Relaxed structures: Fd-3m YNi2(111) on Fm-3m SrO(100)

3 cells of YNi2(111) on 5 of SrO(100), with [10-1] along [001]; the film is strained by +2.5% and −1.3% in the plane and −0.3% along its normal. The learned potential PET-MAD placed the film on the substrate, for up to three pairs of terminations. DFT then relaxed up to 6 Å on each side of the interface, with the rest of the substrate held and the rest of the film rigid, and the same atoms of each slab alone.

The interface (36 Ni, 35 O, 35 Sr and 18 Y atoms), relaxed in r2SCAN+rVV10:
124
Lattice="3.6408 3.6408 0 -10.9224 7.2816 0 0 0 43.2" pbc="T T F"
Sr 0 0 6.993
Sr -3.641 3.641 6.993
Sr 0 3.641 6.993
Sr -7.282 7.282 6.993
Sr -3.641 7.282 6.993
O -1.821 1.816 7.064
O -5.462 5.457 7.064
O -1.822 5.457 7.064
O -9.103 9.098 7.064
O -5.462 9.098 7.064
O -0.001 0.001 9.544
Sr -1.82 1.822 9.543
Sr 1.821 1.822 9.543
O -3.642 3.642 9.544
O -0.001 3.642 9.544
Sr -5.461 5.463 9.543
Sr -1.82 5.463 9.543
O -7.283 7.283 9.544
O -3.642 7.283 9.544
Sr -5.461 9.104 9.543
Sr 0 0 12.124
O -1.82 1.82 12.124
O 1.82 1.82 12.124
Sr -3.641 3.641 12.124
Sr 0 3.641 12.124
O -5.461 5.461 12.124
O -1.82 5.461 12.124
Sr -7.282 7.282 12.124
Sr -3.641 7.282 12.124
O -5.461 9.102 12.124
O 0 0 14.699
Sr -1.82 1.82 14.699
Sr 1.82 1.82 14.699
O -3.641 3.641 14.699
O 0 3.641 14.699
Sr -5.461 5.461 14.699
Sr -1.82 5.461 14.699
O -7.282 7.282 14.699
O -3.641 7.282 14.699
Sr -5.461 9.102 14.699
Sr 0 0 17.273
O -1.82 1.82 17.273
O 1.82 1.82 17.273
Sr -3.641 3.641 17.273
Sr 0 3.641 17.273
O -5.461 5.461 17.273
O -1.82 5.461 17.273
Sr -7.282 7.282 17.273
Sr -3.641 7.282 17.273
O -5.461 9.102 17.273
O -3.637 3.638 19.78
Sr -1.782 5.423 19.776
Sr -5.476 5.476 19.785
O -3.645 7.287 19.79
O -7.277 10.918 19.799
Sr -1.75 1.751 19.866
O 0.029 3.612 19.898
O -7.282 7.282 19.895
Sr -9.1 9.1 19.928
Sr -5.529 9.17 19.882
Sr -3.583 3.583 22.203
O -1.759 5.4 22.298
Sr -3.658 7.299 22.26
O -1.853 1.854 22.432
O -5.444 5.445 22.411
Sr -7.324 7.323 22.417
Sr 0.095 3.546 22.476
O -9.071 9.071 22.593
O -5.486 9.126 22.602
Sr -0.172 0.172 23.122
Y -1.67 5.312 24.535
Ni -2.333 2.333 24.632
Ni -8.668 8.667 24.556
Y -5.299 5.3 24.683
Y -5.454 9.096 24.89
Ni -3.52 7.162 25.113
Ni -7.383 7.384 26.38
Ni -1.227 1.227 26.48
Y 0.517 3.124 26.525
Ni -9.758 7.8 26.482
Ni -7.8 9.759 26.482
Ni -2.047 3.726 26.648
Ni -0.084 5.689 26.647
Ni -6.895 5.039 26.869
Ni -2.526 6.168 26.911
Ni -5.038 6.895 26.869
Y -4.345 4.347 28.05
Y -5.599 9.239 28.2
Ni -0.256 0.257 28.526
Ni -1.423 5.064 28.693
Ni -6.455 6.454 28.734
Y -2.129 2.13 28.991
Y -8.634 8.635 28.997
Y -3.502 7.146 29.232
Ni 0.114 1.706 30.678
Ni 1.933 3.53 30.679
Ni -0.493 4.137 30.68
Ni -2.921 4.744 30.679
Ni -5.348 5.351 30.68
Ni -7.776 5.957 30.679
Ni -1.099 6.56 30.678
Ni -5.954 7.773 30.678
Ni -6.561 10.205 30.68
Y -2.319 2.321 32.204
Y -3.533 7.176 32.204
Y -8.387 8.389 32.204
Ni 0.527 3.115 32.708
Ni -4.327 4.329 32.708
Ni -5.541 9.183 32.708
Y -0.27 0.274 33.189
Y -1.484 5.128 33.189
Y -6.338 6.342 33.189
Ni 1.552 2.093 34.726
Ni -0.88 2.704 34.72
Ni -3.303 3.306 34.726
Ni -5.734 3.917 34.72
Ni 0.94 4.517 34.718
Ni -3.914 5.73 34.718
Ni -8.768 6.944 34.718
Ni -4.516 8.161 34.726
Ni -6.947 8.771 34.72
Y -0.275 0.296 36.229
Y -1.488 5.151 36.229
Y -6.343 6.364 36.229

The strained slab of Fd-3m YNi2(111) alone (36 Ni and 18 Y atoms), relaxed in r2SCAN+rVV10:
54
Lattice="3.6408 3.6408 0 -10.9224 7.2816 0 0 0 25.6" pbc="T T F"
Y -1.735 5.378 6.898
Y -5.833 5.835 6.899
Ni -8.072 8.072 7.254
Y -5.674 9.315 7.333
Ni -2.427 2.43 7.391
Ni -3.615 7.257 7.404
Y 0.648 2.993 7.963
Ni -1.211 1.212 9.039
Ni -9.741 7.83 9.037
Ni -7.831 9.743 9.036
Ni -1.8 3.736 9.177
Ni -0.094 5.443 9.176
Ni -2.516 6.159 9.246
Ni -7.313 7.315 9.229
Ni -6.845 4.96 9.285
Ni -4.958 6.846 9.286
Y -4.294 4.296 10.208
Y -5.572 9.212 10.712
Ni -0.234 0.234 11.062
Ni -1.459 5.1 11.185
Ni -6.365 6.366 11.231
Y -8.775 8.777 11.39
Y -2.117 2.12 11.459
Y -3.441 7.085 11.669
Ni 0.135 1.683 13.16
Ni 1.954 3.507 13.161
Ni -0.472 4.114 13.162
Ni -2.901 4.721 13.161
Ni -5.327 5.328 13.162
Ni -7.755 5.934 13.161
Ni -1.079 6.537 13.16
Ni -5.933 7.751 13.16
Ni -6.54 10.182 13.162
Y -2.299 2.298 14.686
Y -3.512 7.153 14.686
Y -8.367 8.366 14.686
Ni 0.548 3.093 15.19
Ni -4.306 4.306 15.19
Ni -5.52 9.161 15.19
Y -0.249 0.251 15.671
Y -1.463 5.106 15.671
Y -6.317 6.319 15.671
Ni 1.573 2.07 17.208
Ni -0.859 2.681 17.202
Ni -3.282 3.284 17.208
Ni -5.713 3.894 17.202
Ni 0.961 4.494 17.2
Ni -3.893 5.708 17.2
Ni -8.747 6.921 17.2
Ni -4.495 8.138 17.208
Ni -6.927 8.749 17.202
Y -0.254 0.273 18.711
Y -1.467 5.128 18.711
Y -6.322 6.341 18.711

The interface (36 Ni, 35 O, 35 Sr and 18 Y atoms), relaxed in r2SCAN+rVV10:
124
Lattice="3.6408 3.6408 0 -10.9224 7.2816 0 0 0 43.2" pbc="T T F"
Sr 0 0 6.918
Sr -3.641 3.641 6.918
Sr 0 3.641 6.918
Sr -7.282 7.282 6.918
Sr -3.641 7.282 6.918
O -1.821 1.816 6.989
O -5.462 5.457 6.989
O -1.822 5.457 6.989
O -9.103 9.098 6.989
O -5.462 9.098 6.989
O -0.001 0.001 9.47
Sr -1.82 1.822 9.468
Sr 1.821 1.822 9.468
O -3.642 3.642 9.47
O -0.001 3.642 9.47
Sr -5.461 5.463 9.468
Sr -1.82 5.463 9.468
O -7.283 7.283 9.47
O -3.642 7.283 9.47
Sr -5.461 9.104 9.468
Sr 0 0 12.05
O -1.82 1.82 12.05
O 1.82 1.82 12.05
Sr -3.641 3.641 12.05
Sr 0 3.641 12.05
O -5.461 5.461 12.05
O -1.82 5.461 12.05
Sr -7.282 7.282 12.05
Sr -3.641 7.282 12.05
O -5.461 9.102 12.05
O 0 0 14.624
Sr -1.82 1.82 14.624
Sr 1.82 1.82 14.624
O -3.641 3.641 14.624
O 0 3.641 14.624
Sr -5.461 5.461 14.624
Sr -1.82 5.461 14.624
O -7.282 7.282 14.624
O -3.641 7.282 14.624
Sr -5.461 9.102 14.624
Sr 0 0 17.198
O -1.82 1.82 17.198
O 1.82 1.82 17.198
Sr -3.641 3.641 17.198
Sr 0 3.641 17.198
O -5.461 5.461 17.198
O -1.82 5.461 17.198
Sr -7.282 7.282 17.198
Sr -3.641 7.282 17.198
O -5.461 9.102 17.198
Sr -5.454 5.454 19.679
O -7.295 7.295 19.749
Sr -5.462 9.103 19.693
O -0.026 0.025 19.85
Sr -1.811 1.809 19.847
O -3.601 3.6 19.823
Sr -1.829 5.468 19.813
O -3.62 7.261 19.751
Sr -9.079 9.078 19.823
O 0.012 3.627 19.95
O -5.435 5.435 22.039
O -5.464 9.105 22.067
Sr -3.751 3.748 22.348
Sr -7.117 7.118 22.303
Sr -3.783 7.424 22.314
Sr -7.153 10.792 22.429
Sr 0.032 3.605 22.518
O -1.898 5.536 22.494
O -1.81 1.806 22.58
O -8.975 8.973 22.585
Y -2.262 5.895 24.706
Y -8.559 8.556 24.807
Y -1.881 1.873 24.862
Ni -0.126 3.754 26.226
Ni -4.947 4.934 26.27
Ni -7.411 5.631 26.269
Ni -5.643 7.398 26.266
Ni -6.225 9.851 26.316
Ni 0.393 1.342 26.408
Ni 2.284 3.237 26.411
Ni -2.533 4.186 26.465
Ni -0.56 6.157 26.467
Y -3.21 6.838 27.662
Y -7.971 7.957 27.808
Y -1.921 1.906 27.995
Ni -5.158 8.782 28.278
Ni 0.881 2.744 28.361
Ni -3.99 3.975 28.383
Y -5.952 5.939 28.843
Y -1.159 4.785 28.885
Y -7.13 10.758 28.891
Ni -0.509 2.314 30.386
Ni -2.936 2.921 30.388
Ni 1.313 4.13 30.386
Ni -3.542 5.344 30.386
Ni -8.396 6.557 30.386
Ni -1.723 7.168 30.386
Ni -4.149 7.775 30.388
Ni -6.577 8.382 30.386
Ni -9.004 8.989 30.388
Y -1.118 4.741 31.936
Y -5.972 5.955 31.936
Y -7.186 10.809 31.936
Ni -1.916 1.899 32.393
Ni -3.13 6.753 32.393
Ni -7.984 7.967 32.393
Y 0.93 2.694 32.959
Y -3.924 3.907 32.959
Y -5.138 8.762 32.959
Ni -0.907 0.889 34.415
Ni -1.506 3.28 34.42
Ni -6.361 4.494 34.42
Ni 0.343 5.13 34.417
Ni -2.12 5.744 34.415
Ni -4.511 6.343 34.417
Ni -6.975 6.957 34.415
Ni -9.366 7.557 34.417
Ni -7.574 9.348 34.42
Y 0.943 2.683 36.147
Y -3.911 3.897 36.147
Y -5.125 8.751 36.147
Ni -1.076 4.712 36.236
Ni -5.93 5.926 36.236
Ni -7.144 10.78 36.236

The strained slab of Fd-3m YNi2(111) alone (36 Ni and 18 Y atoms), relaxed in r2SCAN+rVV10:
54
Lattice="3.6408 3.6408 0 -10.9224 7.2816 0 0 0 25.6" pbc="T T F"
Y -1.94 1.934 7.15
Y -3.107 6.739 7.156
Y -7.958 7.949 7.155
Ni -0.105 3.73 8.648
Ni -4.956 4.939 8.645
Ni 0.506 1.286 8.65
Ni 2.338 3.118 8.65
Ni -2.519 4.337 8.656
Ni -7.374 5.539 8.656
Ni -0.713 6.141 8.656
Ni -5.556 7.356 8.656
Ni -6.172 9.797 8.651
Y -1.922 1.903 10.18
Y -3.143 6.765 10.192
Y -7.997 7.979 10.18
Ni 0.914 2.706 10.645
Ni -3.938 3.919 10.649
Ni -5.151 8.773 10.645
Y -1.091 4.714 11.166
Y -5.949 5.931 11.169
Y -7.158 10.781 11.169
Ni -0.487 2.287 12.694
Ni -2.914 2.894 12.695
Ni 1.335 4.104 12.694
Ni -3.52 5.317 12.694
Ni -8.374 6.531 12.694
Ni -1.701 7.142 12.694
Ni -4.127 7.749 12.695
Ni -6.555 8.355 12.694
Ni -8.981 8.962 12.695
Y -1.095 4.715 14.244
Y -5.95 5.928 14.244
Y -7.164 10.783 14.244
Ni -1.894 1.873 14.701
Ni -3.107 6.727 14.701
Ni -7.962 7.941 14.701
Y 0.952 2.667 15.267
Y -3.902 3.881 15.267
Y -5.116 8.735 15.267
Ni -0.885 0.863 16.723
Ni -1.484 3.254 16.728
Ni -6.339 4.467 16.728
Ni 0.365 5.104 16.725
Ni -2.098 5.717 16.723
Ni -4.489 6.317 16.725
Ni -6.953 6.931 16.723
Ni -9.344 7.531 16.725
Ni -7.553 9.322 16.728
Y 0.965 2.657 18.455
Y -3.889 3.871 18.455
Ni -1.054 4.686 18.544
Ni -5.908 5.9 18.544
Y -5.103 8.725 18.455
Ni -7.122 10.754 18.544

The interface (36 Ni, 35 O, 35 Sr and 18 Y atoms), relaxed in r2SCAN+rVV10:
124
Lattice="3.6408 3.6408 0 -10.9224 7.2816 0 0 0 43.2" pbc="T T F"
Sr 0 0 7.162
O -1.821 1.816 7.233
Sr -3.641 3.641 7.162
Sr 0 3.641 7.162
O -5.462 5.457 7.233
O -1.822 5.457 7.233
Sr -7.282 7.282 7.162
Sr -3.641 7.282 7.162
O -9.103 9.098 7.233
O -5.462 9.098 7.233
O -0.001 0.001 9.713
Sr -1.82 1.822 9.712
Sr 1.821 1.822 9.712
O -3.642 3.642 9.713
O -0.001 3.642 9.713
Sr -5.461 5.463 9.712
Sr -1.82 5.463 9.712
O -7.283 7.283 9.713
O -3.642 7.283 9.713
Sr -5.461 9.104 9.712
Sr 0 0 12.293
O -1.82 1.82 12.293
O 1.82 1.82 12.293
Sr -3.641 3.641 12.293
Sr 0 3.641 12.293
O -5.461 5.461 12.293
O -1.82 5.461 12.293
Sr -7.282 7.282 12.293
Sr -3.641 7.282 12.293
O -5.461 9.102 12.293
O 0 0 14.868
Sr -1.82 1.82 14.868
Sr 1.82 1.82 14.868
O -3.641 3.641 14.868
O 0 3.641 14.868
Sr -5.461 5.461 14.868
Sr -1.82 5.461 14.868
O -7.282 7.282 14.868
O -3.641 7.282 14.868
Sr -5.461 9.102 14.868
Sr 0 0 17.442
O -1.82 1.82 17.442
O 1.82 1.82 17.442
Sr -3.641 3.641 17.442
Sr 0 3.641 17.442
O -5.461 5.461 17.442
O -1.82 5.461 17.442
Sr -7.282 7.282 17.442
Sr -3.641 7.282 17.442
O -5.461 9.102 17.442
Sr -1.764 1.868 19.963
O 3.617 3.645 20.011
O -3.592 3.656 19.991
O 0.063 3.693 20.007
Sr -5.495 5.414 20.047
Sr -1.789 5.48 19.956
Sr -9.102 9.09 19.983
O -7.289 7.189 20.084
O -3.731 7.285 20.09
Sr -5.528 9.072 20.058
O 1.767 1.795 22.336
O -1.715 5.515 22.295
Sr -3.496 3.644 22.583
Sr 3.539 3.705 22.636
Sr 0.167 3.795 22.557
Sr -3.648 7.065 22.625
Sr -7.514 7.228 22.694
O -5.511 5.272 22.779
O -1.61 2.068 22.883
O -5.737 9.052 22.917
Y -5.539 4.927 24.986
Y -1.232 2.432 25.187
Y -6.076 9.046 25.17
Ni -2.938 4.605 26.026
Ni 2.317 3.729 26.085
Ni -7.295 6.452 26.148
Y -0.45 5.588 26.401
Y -9.299 8.435 26.441
Y -4.269 7.061 26.806
Ni -0.924 1.53 28.03
Ni 0.821 3.372 28.001
Ni -1.64 3.834 28.047
Ni -7.515 10.077 28.03
Ni -4.054 4.482 28.127
Ni -6.338 5.237 28.115
Ni -8.785 5.875 28.055
Ni -6.898 7.713 28.103
Ni -2.196 6.381 28.223
Y 0.29 5.74 29.506
Y -9.422 8.266 29.557
Y -4.596 6.994 29.753
Ni -0.515 2.939 30.106
Ni -6.571 9.066 30.123
Ni -5.397 4.155 30.175
Y 2.342 3.761 30.582
Y -2.52 4.901 30.606
Y -7.418 6.204 30.596
Ni -0.111 4.341 32.15
Ni -4.965 5.555 32.15
Ni -9.82 6.769 32.15
Ni 0.491 1.94 32.153
Ni -1.914 2.542 32.15
Ni -4.363 3.153 32.153
Ni -3.127 7.396 32.15
Ni -5.577 8.008 32.153
Ni -7.982 8.61 32.15
Y 2.324 3.748 33.682
Y -2.531 4.961 33.682
Y -7.385 6.175 33.682
Ni 0.306 5.765 34.122
Ni -4.549 6.978 34.122
Ni -9.403 8.192 34.122
Y -0.487 2.917 35.005
Y -5.341 4.131 35.005
Y -6.555 8.986 35.005
Ni 0.104 0.483 36.052
Ni 1.943 2.322 36.053
Ni -2.911 3.536 36.053
Ni 1.333 4.734 36.05
Ni -1.11 5.338 36.052
Ni -3.522 5.948 36.05
Ni -5.964 6.551 36.052
Ni -8.376 7.162 36.05
Ni -4.125 8.39 36.053

The strained slab of Fd-3m YNi2(111) alone (36 Ni and 18 Y atoms), relaxed in r2SCAN+rVV10:
54
Lattice="3.6408 3.6408 0 -10.9224 7.2816 0 0 0 24" pbc="T T F"
Y -0.606 3.007 6.595
Y -5.46 4.221 6.595
Y -6.674 9.075 6.595
Ni 2.264 3.78 7.375
Ni -2.591 4.993 7.375
Ni -7.445 6.207 7.375
Y 0.247 5.798 7.894
Y -4.608 7.012 7.894
Y -9.462 8.225 7.894
Ni -0.946 1.575 9.322
Ni 0.831 3.351 9.323
Ni -1.546 3.952 9.32
Ni -4.023 4.564 9.323
Ni -6.401 5.165 9.32
Ni -2.159 6.429 9.322
Ni -7.014 7.643 9.322
Ni -5.237 9.419 9.323
Ni -7.614 10.02 9.32
Y 0.254 5.792 10.929
Y -4.601 7.005 10.929
Y -9.455 8.219 10.929
Ni -0.545 2.95 11.394
Ni -5.399 4.164 11.394
Ni -6.613 9.018 11.394
Y 2.302 3.745 11.86
Y -2.552 4.959 11.86
Y -7.407 6.172 11.86
Ni 0.468 1.937 13.42
Ni -1.937 2.54 13.417
Ni -4.386 3.151 13.42
Ni -0.134 4.339 13.417
Ni -4.988 5.553 13.417
Ni -9.843 6.766 13.417
Ni -3.151 7.394 13.417
Ni -5.6 8.005 13.42
Ni -8.005 8.608 13.417
Y 2.301 3.745 14.949
Y -2.554 4.959 14.949
Y -7.408 6.173 14.949
Ni 0.283 5.762 15.389
Ni -4.572 6.976 15.389
Ni -9.426 8.19 15.389
Y -0.51 2.915 16.272
Y -5.364 4.129 16.272
Y -6.578 8.983 16.272
Ni 0.081 0.481 17.319
Ni 1.92 2.32 17.32
Ni -2.934 3.534 17.32
Ni 1.309 4.732 17.318
Ni -1.133 5.335 17.319
Ni -3.545 5.946 17.318
Ni -5.987 6.549 17.319
Ni -8.399 7.159 17.318
Ni -4.148 8.388 17.32
